Relaxed structures from a DFT study of B on Si's site at the Frank partial of interstitial type in Si (Fd-3m)

They can include metastable forms and reference structures, such as a clean host or a free molecule. Learned potentials proposed many of the starting structures, and made any amorphous part.

The defect in the dipole's cell (BSi623, charge -1), relaxed in r2SCAN:
624
Lattice="20.0514 -20.3168 -0.0005 20.2121 20.3168 -0.0013 0 0 15.3992" pbc="T T T"
Si 25.353 -12.39 0.02
Si 18.645 -9.756 0.018
Si 14.13 -9.17 0.003
Si 20.894 -9.013 0.038
Si 14.139 -6.779 0.042
Si 25.565 6.788 0.041
Si 18.796 9.021 0.038
Si 25.589 9.181 0.002
Si 21.045 9.772 0.017
Si 14.332 12.404 0.02
Si 25.364 -10.046 0.058
Si 27.648 -9.517 0.102
Si 27.647 -7.135 0.119
Si 20.917 -6.662 0.078
Si 29.911 -6.553 0.131
Si 23.196 -5.973 0.099
Si 16.375 -5.911 0.067
Si 23.24 -3.597 0.14
Si 16.384 -3.531 0.118
Si 11.806 -2.822 0.12
Si 18.661 -2.746 0.128
Si 21.035 2.748 0.128
Si 27.897 2.826 0.119
Si 23.313 3.531 0.117
Si 16.449 3.601 0.14
Si 23.329 5.912 0.066
Si 16.491 5.979 0.1
Si 9.771 6.564 0.132
Si 18.771 6.669 0.078
Si 12.035 7.145 0.119
Si 12.027 9.528 0.102
Si 14.313 10.059 0.058
Si 29.932 -4.155 0.176
Si 25.526 -2.886 0.167
Si 18.709 -0.372 0.192
Si 20.984 0.375 0.192
Si 14.164 2.886 0.168
Si 9.753 4.166 0.176
Si 25.518 -0.463 0.279
Si 14.178 0.46 0.28
Si 11.916 -0.302 0.425
Si 27.778 0.307 0.424
Si 8.3 -1.34 1.472
Si 31.391 1.354 1.472
Si 6.013 -1.135 1.597
Si 33.679 1.151 1.597
Si 35.846 -1.941 1.738
Si 33.736 -1.111 1.655
Si 5.952 1.127 1.655
Si 3.843 1.96 1.739
Si 37.813 1.987 1.732
Si 22.088 18.354 1.731
Si 19.942 19.168 1.75
Si 19.749 -19.136 1.753
Si 17.561 -15.988 1.837
Si 6.387 -4.768 1.839
Si 8.507 -3.637 1.838
Si 31.192 3.651 1.838
Si 33.31 4.785 1.839
Si 22.13 16.011 1.834
Si 24.112 -16.057 1.871
Si 19.755 -15.194 1.855
Si 13.087 -13.205 1.868
Si 26.435 -13.247 1.946
Si 19.749 -12.864 1.902
Si 15.271 -12.23 1.893
Si 21.985 -12.141 1.92
Si 15.284 -9.873 1.931
Si 10.831 -9.578 1.899
Si 10.864 -7.2 1.889
Si 33.327 -4.727 1.897
Si 35.623 -4.241 1.868
Si 6.357 4.743 1.898
Si 28.845 7.211 1.887
Si 22.196 9.032 1.945
Si 28.902 9.591 1.893
Si 24.426 9.889 1.922
Si 17.703 12.157 1.918
Si 24.433 12.247 1.885
Si 19.938 12.886 1.896
Si 26.617 13.222 1.865
Si 13.246 13.263 1.944
Si 19.935 15.218 1.852
Si 28.725 -10.436 2.036
Si 22 -9.806 1.966
Si 24.275 -9.183 1.987
Si 17.513 -9.027 1.978
Si 30.994 -7.489 2.041
Si 24.3 -6.819 2.023
Si 17.519 -6.667 1.993
Si 26.58 -6.2 2.048
Si 12.988 -6.043 1.975
Si 19.78 -5.89 2.011
Si 12.972 -3.606 2.037
Si 24.468 2.748 2.049
Si 19.881 3.527 2.049
Si 26.729 3.609 2.034
Si 19.914 5.892 2.007
Si 26.722 6.047 1.97
Si 13.104 6.207 2.047
Si 22.177 6.669 1.987
Si 15.384 6.828 2.021
Si 8.687 7.5 2.042
Si 15.404 9.192 1.985
Si 17.681 9.821 1.96
Si 10.943 10.448 2.033
Si 26.62 -3.792 2.083
Si 19.811 -3.526 2.05
Si 28.898 -3.146 2.136
Si 15.236 -2.756 2.058
Si 22.097 -2.791 2.068
Si 22.123 -0.414 2.124
Si 17.57 0.416 2.125
Si 17.593 2.794 2.068
Si 10.789 3.155 2.136
Si 13.069 3.798 2.082
Si 15.306 -0.356 2.18
Si 24.389 0.351 2.176
Si 28.815 -0.707 2.424
Si 10.879 0.715 2.425
Si 8.827 -0.07 3.335
Si 30.865 0.085 3.335
Si 5.034 -1.924 3.545
Si 34.655 1.945 3.544
Si 32.537 -1.581 3.576
Si 2.879 -1.151 3.647
Si 36.81 1.177 3.647
Si 7.154 1.597 3.575
Si 20.756 -18.322 3.685
Si 36.844 -1.137 3.662
Si 2.84 1.164 3.664
Si 18.93 18.359 3.678
Si 20.82 -15.974 3.789
Si 23.042 -15.255 3.798
Si 16.469 -15.218 3.769
Si 16.437 -12.897 3.818
Si 23.068 -12.942 3.847
Si 18.652 -12.088 3.837
Si 11.986 -10.232 3.828
Si 9.713 -6.545 3.803
Si 5.182 -4.214 3.755
Si 9.73 -4.154 3.787
Si 32.244 -3.868 3.819
Si 7.441 3.883 3.819
Si 29.97 4.167 3.788
Si 34.514 4.235 3.756
Si 29.994 6.558 3.802
Si 32.131 7.72 3.799
Si 27.746 10.247 3.815
Si 21.05 12.113 3.824
Si 27.788 12.612 3.794
Si 23.264 12.921 3.806
Si 16.612 12.962 3.84
Si 23.226 15.243 3.764
Si 16.642 15.276 3.796
Si 18.859 16.016 3.773
Si 25.348 -12.388 3.872
Si 25.343 -10.045 3.923
Si 18.636 -9.75 3.939
Si 14.161 -9.174 3.882
Si 20.888 -9.022 3.899
Si 14.146 -6.785 3.897
Si 20.913 -6.669 3.937
Si 16.388 -5.939 3.943
Si 23.328 5.911 3.916
Si 16.492 5.98 3.949
Si 18.771 6.67 3.928
Si 25.563 6.787 3.891
Si 18.796 9.021 3.888
Si 25.583 9.18 3.851
Si 21.046 9.772 3.866
Si 14.316 10.059 3.908
Si 14.332 12.403 3.87
Si 27.634 -9.518 3.959
Si 27.644 -7.136 3.971
Si 29.91 -6.554 3.981
Si 23.191 -5.976 3.952
Si 29.931 -4.155 4.026
Si 23.238 -3.6 3.991
Si 16.389 -3.549 3.979
Si 25.524 -2.887 4.018
Si 11.803 -2.82 3.971
Si 18.66 -2.748 3.982
Si 18.708 -0.374 4.042
Si 20.983 0.373 4.042
Si 21.034 2.747 3.978
Si 27.897 2.826 3.969
Si 14.163 2.891 4.017
Si 23.312 3.53 3.967
Si 16.449 3.603 3.989
Si 9.755 4.165 4.026
Si 9.771 6.564 3.982
Si 12.036 7.144 3.969
Si 12.031 9.527 3.953
Si 25.518 -0.465 4.129
Si 14.176 0.467 4.129
Si 11.915 -0.3 4.275
Si 27.777 0.306 4.274
Si 8.3 -1.34 5.322
Si 31.393 1.355 5.322
Si 6.013 -1.134 5.447
Si 33.737 -1.106 5.506
Si 5.953 1.127 5.505
Si 33.681 1.157 5.45
Si 19.747 -19.14 5.6
Si 35.846 -1.941 5.587
Si 3.844 1.962 5.588
Si 37.815 1.991 5.583
Si 22.088 18.353 5.581
Si 19.942 19.165 5.598
Si 24.113 -16.055 5.72
Si 17.564 -15.983 5.69
Si 19.744 -15.156 5.721
Si 13.093 -13.203 5.719
Si 10.819 -9.579 5.742
Si 10.862 -7.199 5.737
Si 6.386 -4.768 5.689
Si 33.328 -4.728 5.746
Si 35.623 -4.241 5.717
Si 8.506 -3.636 5.689
Si 31.194 3.652 5.69
Si 6.358 4.743 5.747
Si 33.312 4.788 5.691
Si 28.842 7.211 5.736
Si 28.894 9.59 5.739
Si 24.432 12.247 5.735
Si 19.938 12.886 5.746
Si 26.616 13.223 5.715
Si 19.936 15.218 5.702
Si 22.13 16.011 5.684
Si 26.434 -13.247 5.796
Si 19.722 -12.815 5.798
Si 15.275 -12.222 5.752
Si 21.97 -12.133 5.768
Si 15.352 -9.867 5.804
Si 12.987 -6.042 5.823
Si 26.72 6.046 5.819
Si 22.176 6.669 5.837
Si 22.195 9.032 5.795
Si 15.405 9.192 5.835
Si 17.682 9.821 5.81
Si 24.424 9.889 5.773
Si 17.703 12.157 5.768
Si 13.247 13.263 5.794
Si 28.729 -10.436 5.882
Si 21.941 -9.8 5.861
Si 24.233 -9.186 5.853
Si 30.994 -7.489 5.89
Si 24.293 -6.826 5.876
Si 17.535 -6.729 5.864
Si 26.574 -6.204 5.898
Si 19.772 -5.894 5.869
Si 26.616 -3.797 5.933
Si 12.971 -3.604 5.886
Si 19.81 -3.531 5.901
Si 22.093 -2.795 5.919
Si 15.232 -2.747 5.901
Si 24.467 2.746 5.899
Si 17.593 2.795 5.917
Si 19.881 3.528 5.899
Si 26.727 3.607 5.884
Si 13.068 3.799 5.933
Si 19.914 5.893 5.856
Si 13.104 6.208 5.897
Si 15.384 6.828 5.871
Si 8.687 7.5 5.892
Si 10.945 10.447 5.881
Si 17.637 -9.106 6.016
Si 28.894 -3.149 5.986
Si 22.122 -0.417 5.975
Si 15.304 -0.349 6.026
Si 24.387 0.349 6.026
Si 17.569 0.418 5.974
Si 10.789 3.156 5.986
Si 28.813 -0.709 6.274
Si 10.878 0.716 6.275
Si 8.826 -0.069 7.185
Si 30.863 0.084 7.183
Si 5.035 -1.925 7.394
Si 32.535 -1.582 7.424
Si 7.154 1.597 7.425
Si 34.661 1.959 7.394
Si 20.758 -18.33 7.528
Si 2.881 -1.153 7.496
Si 36.845 -1.137 7.511
Si 2.842 1.161 7.512
Si 36.811 1.177 7.495
Si 18.93 18.359 7.528
Si 20.824 -15.987 7.623
Si 23.042 -15.252 7.646
Si 16.487 -15.183 7.616
Si 5.182 -4.215 7.605
Si 9.729 -4.154 7.637
Si 29.967 4.165 7.636
Si 34.531 4.254 7.604
Si 32.127 7.719 7.644
Si 27.788 12.612 7.644
Si 23.226 15.243 7.614
Si 16.642 15.276 7.645
Si 18.859 16.016 7.623
Si 16.49 -12.851 7.659
Si 23.062 -12.938 7.691
Si 25.344 -12.389 7.72
Si 18.643 -11.831 7.682
Si 11.969 -10.234 7.666
B 18.644 -9.767 7.715
Si 14.136 -9.18 7.703
Si 20.628 -9.099 7.735
Si 14.148 -6.786 7.742
Si 9.712 -6.545 7.652
Si 32.244 -3.868 7.667
Si 7.441 3.883 7.669
Si 29.991 6.557 7.651
Si 25.563 6.787 7.741
Si 18.796 9.021 7.738
Si 25.583 9.18 7.701
Si 21.045 9.772 7.717
Si 27.746 10.248 7.665
Si 21.05 12.113 7.675
Si 14.332 12.403 7.719
Si 23.263 12.921 7.657
Si 16.612 12.962 7.69
Si 25.355 -10.045 7.758
Si 27.642 -9.518 7.802
Si 27.646 -7.136 7.818
Si 20.883 -6.736 7.777
Si 29.91 -6.554 7.83
Si 23.161 -6.007 7.799
Si 16.384 -5.913 7.767
Si 23.223 -3.623 7.839
Si 16.384 -3.533 7.818
Si 11.803 -2.819 7.82
Si 18.659 -2.744 7.828
Si 21.034 2.748 7.827
Si 27.894 2.823 7.818
Si 23.312 3.53 7.817
Si 16.449 3.603 7.839
Si 23.327 5.911 7.766
Si 16.492 5.98 7.799
Si 9.771 6.564 7.831
Si 18.771 6.67 7.778
Si 12.036 7.144 7.819
Si 12.031 9.528 7.802
Si 14.316 10.059 7.758
Si 29.931 -4.156 7.875
Si 25.512 -2.9 7.866
Si 18.708 -0.372 7.891
Si 20.983 0.375 7.891
Si 14.163 2.891 7.867
Si 9.755 4.165 7.876
Si 25.511 -0.474 7.978
Si 14.175 0.467 7.979
Si 11.914 -0.3 8.125
Si 27.772 0.301 8.123
Si 8.3 -1.34 9.172
Si 31.391 1.355 9.17
Si 6.013 -1.134 9.297
Si 33.68 1.157 9.293
Si 19.747 -19.139 9.447
Si 17.638 -9.108 9.424
Si 35.845 -1.941 9.436
Si 33.737 -1.106 9.352
Si 5.953 1.127 9.354
Si 3.844 1.962 9.437
Si 37.814 1.991 9.429
Si 22.088 18.353 9.43
Si 19.942 19.165 9.448
Si 17.563 -15.983 9.53
Si 19.744 -15.159 9.536
Si 19.724 -12.818 9.55
Si 6.386 -4.768 9.539
Si 8.506 -3.636 9.539
Si 31.195 3.652 9.535
Si 33.313 4.788 9.535
Si 22.13 16.011 9.534
Si 24.113 -16.055 9.566
Si 13.093 -13.204 9.563
Si 26.434 -13.247 9.642
Si 15.274 -12.223 9.573
Si 21.971 -12.133 9.62
Si 15.351 -9.868 9.595
Si 21.94 -9.798 9.607
Si 10.82 -9.579 9.589
Si 10.863 -7.199 9.586
Si 33.328 -4.728 9.595
Si 35.623 -4.241 9.567
Si 6.358 4.743 9.597
Si 28.842 7.211 9.585
Si 22.195 9.032 9.645
Si 28.894 9.59 9.589
Si 24.424 9.889 9.624
Si 17.703 12.157 9.618
Si 24.432 12.247 9.585
Si 19.938 12.886 9.596
Si 26.616 13.223 9.565
Si 13.247 13.263 9.643
Si 19.936 15.218 9.552
Si 28.729 -10.436 9.729
Si 24.233 -9.186 9.667
Si 30.995 -7.489 9.739
Si 24.293 -6.826 9.716
Si 17.536 -6.733 9.658
Si 26.574 -6.205 9.745
Si 12.987 -6.042 9.667
Si 19.772 -5.895 9.694
Si 12.971 -3.604 9.734
Si 19.809 -3.532 9.746
Si 15.232 -2.746 9.748
Si 24.467 2.746 9.748
Si 19.881 3.528 9.748
Si 26.727 3.607 9.733
Si 19.914 5.893 9.706
Si 26.72 6.046 9.669
Si 13.104 6.208 9.747
Si 22.176 6.669 9.687
Si 15.384 6.828 9.721
Si 8.687 7.5 9.74
Si 15.405 9.192 9.685
Si 17.682 9.821 9.66
Si 10.946 10.447 9.73
Si 26.616 -3.797 9.781
Si 28.894 -3.149 9.834
Si 22.093 -2.795 9.765
Si 22.122 -0.417 9.822
Si 17.569 0.418 9.823
Si 17.593 2.795 9.767
Si 10.79 3.156 9.836
Si 13.069 3.799 9.783
Si 15.304 -0.349 9.877
Si 24.387 0.349 9.875
Si 28.813 -0.709 10.123
Si 10.878 0.716 10.125
Si 8.826 -0.069 11.035
Si 30.863 0.084 11.031
Si 5.034 -1.924 11.244
Si 34.654 1.945 11.243
Si 32.537 -1.581 11.271
Si 2.88 -1.151 11.345
Si 36.81 1.177 11.343
Si 7.154 1.597 11.274
Si 20.756 -18.322 11.373
Si 36.844 -1.137 11.36
Si 2.84 1.164 11.361
Si 18.93 18.359 11.377
Si 20.82 -15.974 11.458
Si 23.042 -15.254 11.494
Si 16.469 -15.219 11.463
Si 16.437 -12.897 11.499
Si 23.069 -12.941 11.535
Si 18.651 -12.089 11.516
Si 11.986 -10.232 11.504
Si 18.636 -9.749 11.496
Si 14.162 -9.174 11.524
Si 9.713 -6.545 11.501
Si 5.182 -4.214 11.455
Si 9.73 -4.154 11.487
Si 32.244 -3.868 11.516
Si 7.441 3.883 11.518
Si 29.97 4.167 11.484
Si 34.514 4.234 11.452
Si 29.995 6.558 11.499
Si 32.132 7.72 11.49
Si 27.746 10.247 11.515
Si 21.05 12.113 11.525
Si 27.788 12.612 11.494
Si 23.264 12.921 11.507
Si 16.612 12.962 11.54
Si 23.226 15.243 11.464
Si 16.642 15.276 11.495
Si 18.859 16.016 11.473
Si 25.348 -12.388 11.568
Si 25.343 -10.044 11.592
Si 27.634 -9.518 11.645
Si 20.887 -9.022 11.576
Si 14.147 -6.785 11.586
Si 20.913 -6.669 11.619
Si 23.19 -5.976 11.646
Si 16.388 -5.939 11.589
Si 23.328 5.911 11.615
Si 16.492 5.98 11.649
Si 18.771 6.67 11.628
Si 25.563 6.787 11.591
Si 18.796 9.021 11.588
Si 25.583 9.18 11.552
Si 21.046 9.772 11.567
Si 14.316 10.059 11.608
Si 14.332 12.403 11.569
Si 27.645 -7.136 11.666
Si 29.91 -6.554 11.679
Si 29.931 -4.156 11.724
Si 23.238 -3.6 11.687
Si 16.389 -3.549 11.655
Si 25.524 -2.888 11.716
Si 11.803 -2.82 11.668
Si 18.66 -2.748 11.674
Si 18.708 -0.374 11.74
Si 20.983 0.373 11.74
Si 21.034 2.747 11.677
Si 27.897 2.826 11.667
Si 14.163 2.891 11.717
Si 23.312 3.53 11.666
Si 16.449 3.603 11.689
Si 9.755 4.165 11.726
Si 9.771 6.564 11.68
Si 12.036 7.144 11.669
Si 12.031 9.527 11.651
Si 25.517 -0.465 11.827
Si 14.175 0.467 11.829
Si 11.915 -0.3 11.975
Si 27.777 0.306 11.973
Si 8.301 -1.34 13.022
Si 31.39 1.354 13.02
Si 6.013 -1.135 13.147
Si 33.678 1.151 13.145
Si 33.736 -1.111 13.203
Si 5.952 1.127 13.204
Si 19.749 -19.136 13.295
Si 35.846 -1.941 13.286
Si 3.843 1.96 13.287
Si 37.813 1.987 13.28
Si 22.088 18.354 13.28
Si 19.942 19.168 13.296
Si 24.112 -16.057 13.415
Si 17.561 -15.988 13.383
Si 19.755 -15.194 13.401
Si 13.087 -13.206 13.414
Si 19.749 -12.864 13.442
Si 15.271 -12.23 13.432
Si 10.832 -9.578 13.431
Si 10.865 -7.2 13.434
Si 6.387 -4.768 13.389
Si 33.327 -4.727 13.445
Si 35.623 -4.241 13.417
Si 8.507 -3.637 13.389
Si 31.192 3.651 13.387
Si 6.357 4.743 13.445
Si 33.31 4.785 13.387
Si 28.845 7.211 13.434
Si 28.902 9.591 13.435
Si 24.433 12.247 13.436
Si 19.938 12.886 13.446
Si 26.617 13.222 13.415
Si 19.935 15.218 13.402
Si 22.13 16.011 13.383
Si 26.436 -13.247 13.492
Si 21.985 -12.141 13.468
Si 15.283 -9.873 13.469
Si 22 -9.806 13.504
Si 24.275 -9.183 13.532
Si 17.513 -9.026 13.465
Si 17.519 -6.667 13.531
Si 12.988 -6.042 13.515
Si 26.722 6.047 13.518
Si 22.177 6.669 13.537
Si 22.196 9.032 13.495
Si 15.404 9.192 13.535
Si 17.681 9.821 13.51
Si 24.426 9.889 13.474
Si 17.703 12.157 13.468
Si 13.246 13.263 13.493
Si 28.726 -10.436 13.575
Si 30.994 -7.489 13.589
Si 24.3 -6.819 13.568
Si 26.58 -6.2 13.595
Si 19.78 -5.89 13.551
Si 26.619 -3.792 13.631
Si 12.973 -3.606 13.582
Si 19.811 -3.526 13.597
Si 15.236 -2.756 13.591
Si 22.097 -2.791 13.616
Si 24.468 2.748 13.598
Si 17.593 2.794 13.617
Si 19.881 3.527 13.598
Si 26.729 3.609 13.583
Si 13.069 3.798 13.633
Si 19.914 5.892 13.556
Si 13.104 6.207 13.597
Si 15.384 6.828 13.571
Si 8.688 7.5 13.59
Si 10.943 10.448 13.578
Si 28.898 -3.147 13.684
Si 15.306 -0.356 13.723
Si 22.123 -0.414 13.673
Si 17.57 0.416 13.673
Si 24.389 0.351 13.725
Si 10.789 3.155 13.686
Si 28.814 -0.707 13.973
Si 10.879 0.715 13.975
Si 8.826 -0.069 14.885
Si 30.864 0.084 14.883
Si 5.036 -1.926 15.094
Si 32.536 -1.583 15.123
Si 7.153 1.597 15.124
Si 34.654 1.943 15.093
Si 20.759 -18.336 15.228
Si 2.881 -1.155 15.196
Si 36.844 -1.138 15.211
Si 2.844 1.159 15.212
Si 36.81 1.175 15.194
Si 18.931 18.362 15.227
Si 20.829 -15.994 15.323
Si 23.046 -15.258 15.345
Si 16.468 -15.224 15.315
Si 5.183 -4.215 15.304
Si 9.732 -4.155 15.337
Si 29.969 4.167 15.335
Si 34.512 4.233 15.303
Si 32.13 7.719 15.344
Si 27.791 12.612 15.344
Si 23.226 15.244 15.314
Si 16.643 15.277 15.345
Si 18.859 16.018 15.322
Si 16.432 -12.902 15.358
Si 23.073 -12.945 15.39
Si 18.645 -12.095 15.376
Si 11.967 -10.233 15.366
Si 9.716 -6.547 15.351
Si 32.244 -3.869 15.367
Si 7.44 3.884 15.368
Si 29.993 6.558 15.35
Si 27.755 10.248 15.365
Si 21.05 12.113 15.374
Si 23.264 12.921 15.356
Si 16.612 12.962 15.39
